Relaxed structures: C2/c SrGa4O7(100) on P42/mnm TiO2(100)

1 cell of SrGa4O7(100) on 4 of TiO2(100), with [001] along [001]; the film is strained by +3.7% and −0.4% in the plane and −1.1% along its normal. The learned potential PET-MAD placed the film on the substrate, for up to three pairs of terminations. DFT then relaxed up to 6 Å on each side of the interface, with the rest of the substrate held and the rest of the film rigid, and the same atoms of each slab alone.

The interface (24 Ga, 106 O, 6 Sr and 32 Ti atoms), relaxed in r2SCAN+rVV10:
168
Lattice="5.9148 0 0 0 9.175 0 0 0 50.4" pbc="T T F"
O 2.956 1.715 6.73
O 5.913 1.715 6.73
O 2.956 6.302 6.73
O 5.913 6.302 6.73
Ti 1.475 2.211 7.705
Ti 4.433 2.211 7.705
Ti 1.475 6.798 7.705
Ti 4.433 6.798 7.705
O 0.003 3.413 8.486
O 2.96 3.413 8.486
O 0.003 8 8.486
O 2.96 8 8.486
O 1.48 1.005 9.073
O 4.437 1.005 9.073
O 1.48 5.592 9.073
O 4.437 5.592 9.073
Ti 2.948 4.555 9.946
Ti 5.905 4.555 9.946
Ti 2.948 9.142 9.946
Ti 5.905 9.142 9.946
O 1.478 3.74 10.841
O 4.436 3.74 10.841
O 1.478 8.327 10.841
O 4.436 8.327 10.841
O 0.001 1.45 11.355
O 2.958 1.45 11.355
O 0.001 6.037 11.355
O 2.958 6.037 11.355
Ti 1.479 2.294 12.26
Ti 4.436 2.294 12.26
Ti 1.479 6.881 12.26
Ti 4.436 6.881 12.26
O 0 3.192 13.158
O 2.957 3.192 13.158
O 0 7.779 13.158
O 2.957 7.779 13.158
O 1.479 0.898 13.656
O 4.436 0.898 13.656
O 1.479 5.485 13.656
O 4.436 5.485 13.656
Ti 0 0 14.554
Ti 2.957 0 14.554
Ti 0 4.588 14.554
Ti 2.957 4.588 14.554
O 1.479 3.689 15.452
O 4.436 3.689 15.452
O 1.479 8.277 15.452
O 4.436 8.277 15.452
O 0 1.396 15.949
O 2.957 1.396 15.949
O 0 5.983 15.949
O 2.957 5.983 15.949
Ti 1.479 2.294 16.847
Ti 4.436 2.294 16.847
Ti 1.479 6.881 16.847
Ti 4.436 6.881 16.847
O 0 3.192 17.745
O 2.957 3.192 17.745
O 0 7.779 17.745
O 2.957 7.779 17.745
O 1.479 0.898 18.243
O 4.436 0.898 18.243
O 1.479 5.485 18.243
O 4.436 5.485 18.243
Ti 0 0 19.141
Ti 2.957 0 19.141
Ti 0 4.588 19.141
Ti 2.957 4.588 19.141
O 1.482 3.736 19.981
O 4.434 3.74 19.988
O 1.481 8.291 20.078
O 4.439 8.273 20.106
O 5.902 1.448 20.466
O 2.969 1.452 20.462
O 2.969 5.975 20.662
O 5.908 5.971 20.668
Ti 4.407 2.362 21.344
Ti 1.437 2.374 21.367
Ti 1.481 6.734 21.598
Ti 4.436 6.762 21.553
O 2.941 3.257 22.198
O 5.909 3.288 22.164
O 0.018 7.814 22.507
O 2.954 7.823 22.499
O 1.491 0.971 22.694
O 4.46 1.007 22.768
O 1.496 5.579 23.006
O 4.414 5.591 23.052
Ti 0.021 0.082 23.566
Ti 2.977 0.089 23.555
Ti 2.937 4.327 23.892
Ti 5.843 4.385 23.899
O 4.439 3.356 24.333
O 1.417 3.388 24.35
O 4.469 8.885 24.778
O 1.526 9.143 24.855
O 2.888 4.785 25.803
O 5.882 5.155 25.764
Ga 1.386 0.847 26.549
Ga 1.328 4.103 26.621
Ga 4.332 8.679 26.631
Ga 4.321 5.54 26.731
O 0.679 2.439 26.813
O 3.624 7.141 27.078
O 3.139 0.821 27.166
O 0.161 8.807 27.224
O 1.704 4.512 28.44
O 4.689 4.948 28.462
Ga 3.186 1.013 29.043
Ga 0.229 8.531 29.067
Ga 3.274 4.245 29.472
Ga 0.339 5.27 29.477
O 1.518 0.555 29.631
O 4.468 8.994 29.635
O 3.777 2.546 29.733
O 0.823 6.98 29.717
Sr 5.809 1.916 31.035
O 5.807 4.462 31.037
O 2.851 5.072 31.035
Sr 2.849 7.618 31.035
O 4.203 0.596 32.516
O 1.247 8.938 32.516
O 1.798 2.525 32.566
Ga 2.45 4.206 32.587
Ga 5.406 5.329 32.586
O 4.752 7.01 32.567
Ga 2.516 0.964 33.167
Ga 5.474 8.57 33.167
O 4.142 4.227 33.458
O 1.183 5.307 33.457
O 2.627 0.716 35.021
O 5.584 8.816 35.021
Ga 4.25 3.98 35.312
Ga 1.293 5.553 35.312
Ga 4.318 0.742 35.893
O 4.972 2.422 35.914
O 2.013 7.111 35.914
Ga 1.361 8.791 35.893
O 2.562 4.35 35.96
O 5.521 5.181 35.963
O 0.961 0.484 37.443
Sr 0.96 3.03 37.443
Sr 3.919 6.504 37.443
O 3.918 9.049 37.444
O 2.911 2.415 38.936
O 5.272 4.35 38.923
O 2.314 5.183 38.923
O 5.87 7.119 38.939
Ga 3.615 0.78 38.966
Ga 0.659 8.756 38.967
Ga 3.581 3.988 39.624
Ga 0.623 5.546 39.625
O 5.324 0.719 39.84
O 2.366 8.817 39.842
O 3.388 3.855 41.442
O 0.432 5.678 41.444
Ga 5.547 1.022 41.641
Ga 2.589 8.509 41.64
O 0.192 2.586 42.283
O 3.153 6.944 42.28
O 3.981 0.375 42.379
O 1.022 9.152 42.377
Ga 0.087 4.348 42.689
Ga 3.044 5.185 42.687
Sr 2.477 2.251 43.023
Sr 5.432 7.28 43.026
O 1.67 4.492 43.674
O 4.627 5.038 43.675

The strained slab of C2/c SrGa4O7(100) alone (24 Ga, 42 O and 6 Sr atoms), relaxed in r2SCAN+rVV10:
72
Lattice="5.9148 0 0 0 9.175 0 0 0 30.72" pbc="T T F"
O 0.573 2.623 6.615
O 3.176 4.074 6.846
O 3.532 6.998 6.818
O 0.219 5.514 6.945
Ga 1.171 1.078 7.032
Ga 1.416 4.2 7.139
Ga 4.355 5.384 7.171
O 2.908 0.733 7.527
Ga 4.115 8.466 7.5
O 0.064 8.873 7.496
O 1.473 4.113 9.124
O 4.423 5.336 9.137
Ga 0.279 8.459 9.337
Ga 3.076 1.104 9.377
O 4.298 8.781 9.531
Ga 3.163 4.235 9.914
Ga 0.212 5.258 9.883
O 1.404 0.611 9.973
O 3.837 2.519 10.114
O 0.881 6.967 10.081
Sr 5.807 1.921 11.505
O 5.806 4.467 11.506
O 2.849 5.077 11.505
Sr 2.847 7.623 11.505
O 4.202 0.6 12.986
O 1.796 2.529 13.036
O 4.75 7.015 13.037
O 1.245 8.943 12.986
Ga 2.448 4.211 13.056
Ga 5.404 5.334 13.056
Ga 2.514 0.969 13.636
Ga 5.472 8.575 13.636
O 4.14 4.232 13.928
O 1.181 5.312 13.926
O 2.626 0.721 15.49
O 5.582 8.821 15.491
Ga 4.249 3.985 15.781
Ga 1.291 5.558 15.781
Ga 4.316 0.746 16.363
O 4.97 2.427 16.384
O 2.56 4.355 16.43
O 5.519 5.186 16.432
O 2.011 7.116 16.383
Ga 1.359 8.796 16.362
O 0.96 0.489 17.912
Sr 0.958 3.035 17.912
Sr 3.918 6.508 17.912
O 3.916 9.054 17.913
Ga 3.613 0.785 19.436
O 2.909 2.42 19.406
O 5.271 4.355 19.393
O 2.312 5.188 19.393
O 5.869 7.124 19.409
Ga 0.657 8.761 19.436
Ga 3.579 3.993 20.093
Ga 0.621 5.551 20.095
O 5.322 0.724 20.31
O 2.365 8.822 20.311
O 3.386 3.86 21.911
O 0.43 5.683 21.914
Ga 5.545 1.026 22.111
Ga 2.587 8.514 22.11
O 3.151 6.949 22.749
O 3.979 0.38 22.849
O 0.19 2.591 22.752
O 1.02 9.156 22.847
Ga 0.085 4.353 23.159
Ga 3.042 5.189 23.156
Sr 2.475 2.256 23.492
Sr 5.431 7.285 23.496
O 1.668 4.497 24.144
O 4.625 5.043 24.145

The interface (24 Ga, 106 O, 6 Sr and 32 Ti atoms), relaxed in r2SCAN+rVV10:
168
Lattice="5.9148 0 0 0 9.175 0 0 0 50.4" pbc="T T F"
O 2.956 1.715 6.787
O 5.913 1.715 6.787
O 2.956 6.302 6.787
O 5.913 6.302 6.787
Ti 1.475 2.211 7.762
Ti 4.433 2.211 7.762
Ti 1.475 6.798 7.762
Ti 4.433 6.798 7.762
O 0.003 3.413 8.544
O 2.96 3.413 8.544
O 0.003 8 8.544
O 2.96 8 8.544
O 1.48 1.005 9.13
O 4.437 1.005 9.13
O 1.48 5.592 9.13
O 4.437 5.592 9.13
Ti 2.948 4.555 10.004
Ti 5.905 4.555 10.004
Ti 2.948 9.142 10.004
Ti 5.905 9.142 10.004
O 1.478 3.74 10.899
O 4.436 3.74 10.899
O 1.478 8.327 10.899
O 4.436 8.327 10.899
O 0.001 1.45 11.413
O 2.958 1.45 11.413
O 0.001 6.037 11.413
O 2.958 6.037 11.413
Ti 1.479 2.294 12.317
Ti 4.436 2.294 12.317
Ti 1.479 6.881 12.317
Ti 4.436 6.881 12.317
O 0 3.192 13.215
O 2.957 3.192 13.215
O 0 7.779 13.215
O 2.957 7.779 13.215
O 1.479 0.898 13.713
O 4.436 0.898 13.713
O 1.479 5.485 13.713
O 4.436 5.485 13.713
Ti 0 0 14.611
Ti 2.957 0 14.611
Ti 0 4.588 14.611
Ti 2.957 4.588 14.611
O 1.479 3.689 15.509
O 4.436 3.689 15.509
O 1.479 8.277 15.509
O 4.436 8.277 15.509
O 0 1.396 16.007
O 2.957 1.396 16.007
O 0 5.983 16.007
O 2.957 5.983 16.007
Ti 1.479 2.294 16.905
Ti 4.436 2.294 16.905
Ti 1.479 6.881 16.905
Ti 4.436 6.881 16.905
O 0 3.192 17.803
O 2.957 3.192 17.803
O 0 7.779 17.803
O 2.957 7.779 17.803
O 1.479 0.898 18.301
O 4.436 0.898 18.301
O 1.479 5.485 18.301
O 4.436 5.485 18.301
Ti 0 0 19.199
Ti 2.957 0 19.199
Ti 0 4.588 19.199
Ti 2.957 4.588 19.199
O 1.484 3.728 20.055
O 4.433 3.726 20.052
O 1.473 8.249 20.122
O 4.44 8.256 20.115
O 0.005 1.431 20.564
O 2.951 1.399 20.592
O 0 5.961 20.667
O 2.957 5.96 20.669
Ti 1.562 2.372 21.473
Ti 4.544 2.396 21.492
Ti 1.482 6.793 21.518
Ti 4.433 6.769 21.549
O 0.019 3.327 22.291
O 2.982 3.278 22.318
O 2.957 7.841 22.397
O 5.906 7.788 22.436
O 4.478 1.048 22.886
O 1.412 1.057 22.887
O 1.507 5.623 23.036
O 4.437 5.603 23.041
Ti 2.942 0.091 23.493
Ti 5.885 9.068 23.696
Ti 0.084 4.652 23.923
Ti 3.028 4.428 24.025
O 1.493 3.506 24.551
O 4.502 3.498 24.578
O 1.491 8.729 24.723
O 4.361 8.738 24.759
O 0.105 5.444 25.609
O 3.048 5.478 25.68
Sr 5.896 2.568 26.311
Sr 2.837 7.78 26.442
Ga 2.805 4.676 27.266
Ga 5.742 5.882 27.311
O 1.311 0.376 27.501
O 4.297 1.059 27.492
O 1.984 3.123 27.616
O 4.92 7.415 27.749
Ga 2.638 1.512 28.11
O 4.552 4.58 28.095
O 1.576 5.925 28.127
Ga 5.575 9.049 28.121
O 2.779 1.282 29.944
O 5.734 0.108 29.953
Ga 4.554 4.486 30.005
Ga 1.593 6.062 30.02
Ga 1.537 0.113 30.734
Ga 4.495 1.273 30.739
O 5.202 2.925 30.687
O 2.88 4.885 30.664
O 5.832 5.66 30.672
O 2.243 7.633 30.678
O 4.118 0.386 32.265
O 1.161 0.996 32.264
Sr 1.16 3.542 32.264
Sr 4.119 7.015 32.264
O 5.472 4.862 33.745
O 2.514 5.694 33.745
Ga 0.76 0.13 33.815
Ga 3.716 1.253 33.815
O 3.063 2.934 33.796
O 0.108 7.623 33.795
Ga 3.784 4.494 34.395
Ga 0.827 6.063 34.396
O 2.452 0.151 34.687
O 5.409 1.231 34.685
O 3.894 4.74 36.25
O 0.938 5.815 36.249
Ga 5.518 1.476 36.54
Ga 2.561 9.079 36.54
O 0.323 3.035 37.142
Ga 5.586 4.715 37.121
Ga 2.628 5.84 37.122
O 3.282 7.521 37.143
O 0.873 0.274 37.189
O 3.832 1.105 37.191
Sr 2.23 2.427 38.672
O 2.229 4.973 38.673
O 5.187 5.583 38.672
Sr 5.185 8.129 38.671
O 4.198 3.084 40.101
O 1.24 7.538 40.067
O 3.674 0.267 40.185
Ga 4.868 4.792 40.301
Ga 1.918 5.823 40.265
O 0.782 1.281 40.651
Ga 4.797 1.586 40.841
Ga 2.004 8.959 40.796
O 0.657 4.723 41.042
O 3.607 5.941 41.052
O 2.175 0.145 42.645
O 5.014 1.165 42.677
Ga 0.962 1.582 42.689
Ga 0.724 4.667 43.011
Ga 3.661 5.855 43.046
O 4.857 4.541 43.221
Ga 3.904 8.969 43.158
O 1.898 5.982 43.325
O 1.531 3.049 43.381
O 4.497 7.429 43.6

The strained slab of C2/c SrGa4O7(100) alone (24 Ga, 42 O and 6 Sr atoms), relaxed in r2SCAN+rVV10:
72
Lattice="5.9148 0 0 0 9.175 0 0 0 30.72" pbc="T T F"
O 0.529 4.974 6.546
O 3.487 5.577 6.546
Sr 5.66 2.734 7.243
Sr 2.702 7.817 7.244
Ga 2.118 4.861 7.524
Ga 5.076 5.69 7.525
O 1.176 0.5 7.917
O 4.134 0.876 7.917
O 2.038 3.094 7.924
O 4.995 7.457 7.927
Ga 2.573 1.554 8.641
Ga 5.53 8.997 8.641
O 4.764 4.358 8.782
O 1.808 6.192 8.783
O 5.706 0.113 10.449
O 2.749 1.262 10.448
Ga 4.605 4.496 10.602
Ga 1.648 6.054 10.603
Ga 1.506 0.103 11.31
Ga 4.463 1.272 11.31
O 5.203 2.892 11.295
O 2.944 4.906 11.31
O 5.901 5.644 11.311
O 2.246 7.658 11.295
O 4.113 0.383 12.833
O 1.157 0.993 12.832
Sr 1.155 3.539 12.832
Sr 4.115 7.012 12.832
O 5.468 4.859 14.313
O 2.509 5.692 14.313
Ga 0.755 0.127 14.384
Ga 3.712 1.25 14.383
O 3.058 2.931 14.364
O 0.104 7.62 14.363
Ga 3.78 4.491 14.964
Ga 0.822 6.06 14.964
O 2.447 0.148 15.255
O 5.404 1.228 15.254
O 3.89 4.738 16.818
O 0.933 5.812 16.817
Ga 5.514 1.474 17.108
Ga 2.556 9.076 17.109
O 0.319 3.032 17.711
Ga 5.582 4.713 17.69
Ga 2.624 5.838 17.69
O 3.278 7.518 17.711
O 0.868 0.271 17.757
O 3.827 1.102 17.76
Sr 2.225 2.425 19.24
O 2.224 4.97 19.241
O 5.182 5.58 19.24
Sr 5.181 8.126 19.24
O 1.236 7.535 20.636
O 4.193 3.082 20.669
O 3.67 0.264 20.753
Ga 1.914 5.82 20.833
Ga 4.864 4.789 20.869
O 0.777 1.278 21.219
Ga 4.793 1.583 21.41
Ga 1.999 8.956 21.365
O 0.653 4.72 21.61
O 3.602 5.939 21.621
O 2.17 0.142 23.214
O 5.009 1.163 23.246
Ga 0.957 1.579 23.257
Ga 0.719 4.664 23.579
Ga 3.656 5.852 23.614
Ga 3.899 8.966 23.726
O 4.853 4.538 23.79
O 1.527 3.046 23.949
O 1.893 5.979 23.893
O 4.493 7.426 24.168

The interface (24 Ga, 106 O, 6 Sr and 32 Ti atoms), relaxed in r2SCAN+rVV10:
168
Lattice="5.9148 0 0 0 9.175 0 0 0 51.2" pbc="T T F"
O 2.956 1.715 6.612
O 5.913 1.715 6.612
O 2.956 6.302 6.612
O 5.913 6.302 6.612
Ti 1.475 2.211 7.587
Ti 4.433 2.211 7.587
Ti 1.475 6.798 7.587
Ti 4.433 6.798 7.587
O 0.003 3.413 8.369
O 2.96 3.413 8.369
O 0.003 8 8.369
O 2.96 8 8.369
O 1.48 1.005 8.955
O 4.437 1.005 8.955
O 1.48 5.592 8.955
O 4.437 5.592 8.955
Ti 2.948 4.555 9.829
Ti 5.905 4.555 9.829
Ti 2.948 9.142 9.829
Ti 5.905 9.142 9.829
O 1.478 3.74 10.724
O 4.436 3.74 10.724
O 1.478 8.327 10.724
O 4.436 8.327 10.724
O 0.001 1.45 11.238
O 2.958 1.45 11.238
O 0.001 6.037 11.238
O 2.958 6.037 11.238
Ti 1.479 2.294 12.142
Ti 4.436 2.294 12.142
Ti 1.479 6.881 12.142
Ti 4.436 6.881 12.142
O 0 3.192 13.04
O 2.957 3.192 13.04
O 0 7.779 13.04
O 2.957 7.779 13.04
O 1.479 0.898 13.538
O 4.436 0.898 13.538
O 1.479 5.485 13.538
O 4.436 5.485 13.538
Ti 0 0 14.436
Ti 2.957 0 14.436
Ti 0 4.588 14.436
Ti 2.957 4.588 14.436
O 1.479 3.689 15.334
O 4.436 3.689 15.334
O 1.479 8.277 15.334
O 4.436 8.277 15.334
O 0 1.396 15.832
O 2.957 1.396 15.832
O 0 5.983 15.832
O 2.957 5.983 15.832
Ti 1.479 2.294 16.73
Ti 4.436 2.294 16.73
Ti 1.479 6.881 16.73
Ti 4.436 6.881 16.73
O 0 3.192 17.628
O 2.957 3.192 17.628
O 0 7.779 17.628
O 2.957 7.779 17.628
O 1.479 0.898 18.125
O 4.436 0.898 18.125
O 1.479 5.485 18.125
O 4.436 5.485 18.125
Ti 0 0 19.023
Ti 2.957 0 19.023
Ti 0 4.588 19.023
Ti 2.957 4.588 19.023
O 1.479 3.725 19.892
O 4.436 3.73 19.898
O 1.476 8.288 19.93
O 4.439 8.282 19.928
O 2.965 1.422 20.403
O 5.904 1.427 20.435
O 0.002 5.98 20.492
O 2.956 5.985 20.49
Ti 4.374 2.27 21.242
Ti 1.342 2.419 21.373
Ti 1.48 6.814 21.374
Ti 4.436 6.809 21.371
O 2.951 3.32 22.108
O 5.912 3.309 22.19
O 2.958 7.874 22.243
O 5.912 7.893 22.182
O 1.513 1.099 22.756
O 4.395 1.107 22.759
O 1.477 5.699 22.872
O 4.442 5.701 22.875
Ti 5.912 0.06 23.38
Ti 2.98 4.421 23.541
Ti 2.948 9.116 23.567
Ti 0.021 4.671 23.94
O 1.546 3.78 24.489
O 4.4 3.777 24.489
O 1.415 8.657 24.544
O 4.479 8.668 24.549
O 0.014 5.653 25.589
Sr 5.898 7.982 26.426
Ga 5.769 4.755 27.134
O 1.296 1.136 27.306
O 4.457 0.375 27.574
O 2.142 7.655 27.552
O 4.985 3.35 27.844
Ga 2.703 0.209 27.91
Ga 5.642 1.699 27.998
O 1.516 4.822 28.122
O 4.682 6.125 28.109
Ga 2.801 6.154 28.168
O 2.858 0.267 29.819
O 5.832 1.426 29.891
Ga 1.557 4.426 29.948
Ga 4.79 6.188 29.988
O 2.907 5.846 30.165
Ga 4.566 0.25 30.604
Ga 1.608 1.329 30.678
O 5.277 7.75 30.733
O 2.293 3.022 30.772
O 0.02 4.997 30.778
O 1.291 0.433 32.214
O 4.247 1.043 32.215
Sr 4.249 3.588 32.214
Sr 1.289 7.062 32.214
O 0.238 2.98 33.744
O 2.643 4.909 33.694
O 5.602 5.742 33.694
O 3.192 7.669 33.745
Ga 3.846 0.175 33.765
Ga 0.89 1.299 33.765
Ga 0.956 4.54 34.345
Ga 3.914 6.11 34.345
O 5.538 0.197 34.635
O 2.582 1.277 34.637
O 1.068 4.788 36.199
O 4.024 5.863 36.2
Ga 2.691 1.524 36.49
Ga 5.648 9.127 36.49
O 3.961 0.323 37.141
O 1.002 1.154 37.139
O 3.412 3.083 37.092
Ga 2.758 4.763 37.072
Ga 5.716 5.888 37.071
O 0.453 7.569 37.092
Sr 5.315 2.474 38.621
O 5.316 5.02 38.621
O 2.358 5.63 38.622
Sr 2.36 8.176 38.621
O 1.476 3.036 39.736
O 0.674 0.311 40.114
O 3.71 1.042 40.107
Ga 2.049 4.688 40.136
Ga 4.952 5.805 40.225
O 4.278 7.483 40.401
Ga 2.005 1.534 40.563
Ga 4.966 9.097 40.893
O 3.692 4.67 41.075
O 0.711 5.582 41.058
O 1.927 1.688 42.379
O 4.963 0.315 42.845
Ga 0.86 6.066 42.845
O 1.373 7.835 42.835
Ga 3.85 4.59 42.981
Ga 0.963 0.357 43.29
O 5.082 5.896 43.441
Ga 3.478 1.559 43.489
O 2.335 5.377 43.649
O 4.405 3.034 43.659
Sr 3.463 7.533 44.05
O 2.383 0.528 44.573

The strained slab of C2/c SrGa4O7(100) alone (24 Ga, 42 O and 6 Sr atoms), relaxed in r2SCAN+rVV10:
72
Lattice="5.9148 0 0 0 9.175 0 0 0 32" pbc="T T F"
O 1.257 5.556 6.851
Sr 0.171 7.72 7.357
O 1.307 0.698 7.768
O 5.159 3.046 7.757
Ga 0.168 4.522 7.935
O 4.472 0.185 7.968
Ga 2.678 5.723 8.14
Ga 5.706 1.486 8.438
Ga 2.782 0.009 8.577
O 4.589 5.76 8.572
O 2.264 7.42 8.581
O 1.716 4.387 9.043
O 5.87 1.411 10.342
O 2.938 0.497 10.361
Ga 4.592 6.159 10.525
Ga 1.636 4.533 10.862
O 5.28 7.775 11.008
Ga 4.61 0.277 11.196
Ga 1.597 1.381 11.284
O 5.848 5.04 11.306
O 2.967 5.765 11.293
O 2.17 3.033 11.682
O 1.283 0.445 12.797
O 4.24 1.055 12.798
Sr 4.241 3.601 12.797
Sr 1.282 7.074 12.796
Ga 3.838 0.188 14.347
Ga 0.882 1.311 14.348
O 0.23 2.993 14.327
O 2.636 4.922 14.277
O 5.594 5.754 14.277
O 3.184 7.682 14.328
Ga 0.948 4.553 14.928
Ga 3.906 6.122 14.928
O 5.53 0.21 15.218
O 2.574 1.29 15.219
O 1.06 4.801 16.782
O 4.016 5.876 16.782
Ga 2.683 1.537 17.073
Ga 5.64 9.139 17.073
O 3.953 0.336 17.724
O 0.995 1.167 17.721
O 3.404 3.095 17.675
Ga 2.75 4.776 17.654
Ga 5.708 5.901 17.654
O 0.445 7.581 17.675
Sr 5.307 2.487 19.204
O 5.309 5.033 19.204
O 2.35 5.643 19.205
Sr 2.352 8.188 19.204
O 1.468 3.048 20.319
O 0.666 0.324 20.697
O 3.702 1.054 20.69
Ga 2.041 4.701 20.719
Ga 4.944 5.818 20.807
O 4.27 7.496 20.984
Ga 1.997 1.547 21.146
Ga 4.958 9.11 21.476
O 0.703 5.594 21.641
O 3.684 4.683 21.657
O 1.919 1.701 22.962
O 4.955 0.328 23.428
Ga 0.852 6.079 23.428
O 1.365 7.848 23.417
Ga 3.843 4.603 23.564
Ga 0.955 0.37 23.873
O 5.074 5.909 24.024
Ga 3.47 1.571 24.072
O 4.397 3.047 24.242
O 2.327 5.39 24.232
Sr 3.455 7.546 24.633
O 2.375 0.541 25.156
